Relaxed point defects in Li2MgZnN2 (P-4m2)

Each is one defect in a periodic cell, named by the atoms that it adds and removes. Nearby atoms may have rearranged, and its site needn't be the most stable one. Unless it was free, the lattice is the bulk crystal's, which may come from another functional.

Li in place of one Zn atom (Li65Mg32N64Zn31, charge -1), relaxed in r2SCAN:
192
Lattice="6.9469 6.9469 -9.7958 6.9469 -6.9469 -9.7958 -6.9469 6.9469 -9.7958" pbc="T T T"
Li 5.278 5.275 -26.941
N 5.172 6.946 -25.669
Mg 5.199 5.224 -24.494
Mg 5.199 8.669 -24.494
N 3.464 5.205 -23.269
N 6.947 5.204 -23.282
N 3.465 8.687 -23.269
Li 1.738 1.737 -22.037
Zn 3.471 3.476 -22.042
Zn 6.948 3.475 -22.05
Li 5.211 5.209 -22.047
Zn 3.473 6.947 -22.041
Zn 3.471 10.417 -22.042
N 1.742 3.482 -20.809
N 5.212 3.471 -20.8
N 8.683 3.471 -20.8
N 1.736 6.946 -20.801
N 5.209 6.946 -20.803
N 1.742 10.41 -20.81
Li 3.458 0 -19.577
Li 10.437 0 -19.577
Mg 1.723 1.747 -19.588
Mg 5.206 1.734 -19.59
Mg 8.689 1.734 -19.59
Li 3.471 3.469 -19.596
Li 6.948 3.469 -19.598
Mg 1.735 5.211 -19.592
Mg 5.209 5.208 -19.593
Li 3.472 6.946 -19.595
Mg 1.735 8.681 -19.592
Mg 1.723 12.145 -19.589
Li 0.001 -0.001 -19.481
N 3.474 1.736 -18.385
N 6.947 1.735 -18.384
N 10.42 1.736 -18.385
N 0 1.774 -18.411
N 0 5.223 -18.386
N 3.47 5.208 -18.383
N 6.947 5.209 -18.382
N 0 8.67 -18.387
N 3.47 8.684 -18.383
N 0 12.118 -18.411
Zn 0.001 3.445 -17.174
Zn 0.001 6.946 -17.151
Zn 0.002 10.447 -17.174
Li 1.671 -1.671 -17.146
Li 5.203 -1.728 -17.145
Li 8.692 -1.728 -17.144
Li 0.001 0.001 -17.139
Zn 3.445 0 -17.113
Zn 6.948 -0.001 -17.137
Zn 10.451 -0.002 -17.113
Li -1.671 1.671 -17.146
Li 1.672 1.672 -17.145
Li 5.203 1.727 -17.144
Li 8.692 1.727 -17.145
Zn 3.447 3.446 -17.144
Zn 6.948 3.467 -17.143
Li -1.728 5.203 -17.143
Li 1.729 5.203 -17.143
Li 5.2 5.199 -17.144
Zn 3.468 6.946 -17.145
Li -1.727 8.69 -17.143
Li 1.729 8.69 -17.143
N 1.777 0 -15.873
N 5.224 -0.001 -15.897
N 8.671 -0.001 -15.897
N -1.736 3.474 -15.898
N 1.737 3.474 -15.898
N 5.21 3.469 -15.9
N 8.686 3.469 -15.9
N -1.735 6.946 -15.898
N 1.736 6.946 -15.898
N 5.21 6.946 -15.901
N -1.736 10.419 -15.898
N 1.737 10.419 -15.898
Li 0.001 -0.001 -14.805
Mg 1.749 -1.723 -14.698
Mg 5.213 -1.736 -14.692
Mg 8.682 -1.736 -14.692
Li 3.481 0 -14.686
Li 6.948 -0.001 -14.694
Li 10.414 0 -14.687
Mg 1.749 1.722 -14.698
Mg 5.213 1.734 -14.692
Mg 8.682 1.734 -14.693
Li -3.469 3.47 -14.696
Li 0.001 3.458 -14.713
Li 3.47 3.47 -14.696
Li 6.948 3.47 -14.696
Mg -1.734 5.205 -14.694
Mg 1.735 5.204 -14.694
Mg 5.21 5.208 -14.692
Li -3.47 6.947 -14.694
Li 0.001 6.946 -14.698
Li 3.471 6.946 -14.694
Mg -1.734 8.688 -14.694
Mg 1.735 8.688 -14.694
Li -3.469 10.423 -14.696
Li 0 10.435 -14.714
N 3.483 -1.742 -13.473
N 6.947 -1.736 -13.481
N 0 1.742 -13.486
N 3.483 1.74 -13.473
N 6.947 1.734 -13.481
N -3.472 5.211 -13.483
N 0 5.212 -13.482
N 3.472 5.211 -13.483
N 6.947 5.208 -13.479
N -3.472 8.681 -13.483
N 0 8.681 -13.482
N 3.472 8.681 -13.483
Li 1.737 -1.738 -12.252
Zn 0.001 0 -12.29
Li -1.736 1.737 -12.252
Li 1.737 1.737 -12.252
Zn 0.001 3.471 -12.253
Li 5.21 -5.21 -12.241
Zn 3.478 -3.471 -12.246
Zn 6.948 -3.472 -12.246
Li 5.212 -1.737 -12.246
Li 8.683 -1.737 -12.245
Zn 3.476 0 -12.245
Zn 6.948 -0.001 -12.246
Li 5.212 1.736 -12.246
Li 8.683 1.736 -12.246
Zn 3.477 3.47 -12.246
Zn 6.948 3.471 -12.247
Li -5.209 5.209 -12.241
Li -1.737 5.209 -12.246
Li 1.738 5.208 -12.245
Li 5.21 5.209 -12.241
Zn -3.475 6.947 -12.238
Zn 0.001 6.946 -12.246
Zn 3.476 6.946 -12.239
Li -1.737 8.685 -12.246
Li 1.738 8.685 -12.245
N 5.206 -3.465 -11.014
N 1.739 -0.001 -11.007
N 5.212 -0.001 -11.005
N -1.735 3.475 -11.004
N 1.736 3.474 -11.004
N 5.206 3.464 -11.014
N -5.204 6.946 -11.002
N -1.734 6.946 -11.005
N 1.735 6.946 -11.004
N 5.205 6.946 -11.002
Mg 5.225 -5.2 -9.792
Li 3.478 -3.478 -9.8
Li 6.948 -3.467 -9.807
Mg 1.738 -1.739 -9.797
Mg 5.213 -1.736 -9.797
Li 0.001 -0.001 -9.816
Li 3.476 0 -9.8
Li 6.948 -0.001 -9.8
Mg -1.738 1.737 -9.798
Mg 1.738 1.737 -9.797
Mg 5.212 1.734 -9.797
Li -3.476 3.477 -9.8
Li 0.001 3.477 -9.802
Li 3.478 3.477 -9.8
Li 6.947 3.466 -9.807
Mg -1.742 5.212 -9.794
Mg 1.742 5.212 -9.794
Mg 5.225 5.199 -9.793
Li 0.001 6.946 -9.798
N 3.477 -1.739 -8.587
N 0 1.737 -8.586
N 3.477 1.738 -8.587
N -3.473 5.21 -8.589
N 0 5.21 -8.588
N 3.473 5.209 -8.589
Zn 3.502 -3.501 -7.349
Li 1.748 -1.748 -7.348
Zn 0.001 -0.001 -7.348
Zn 3.48 0 -7.349
Li -1.747 1.747 -7.348
Li 1.748 1.747 -7.348
Zn -3.501 3.501 -7.348
Zn 0 3.479 -7.347
Zn 3.502 3.501 -7.348
N 1.737 -0.001 -6.105
N -1.738 3.476 -6.104
N 1.738 3.477 -6.104
Mg 1.738 -1.739 -4.896
Li 0.001 -0.001 -4.883
Mg -1.737 1.737 -4.896
Mg 1.738 1.737 -4.896
Li -3.477 3.476 -4.9
Li 0.001 3.476 -4.9
N 0 1.737 -3.683
Zn 0.001 -0.001 -2.405
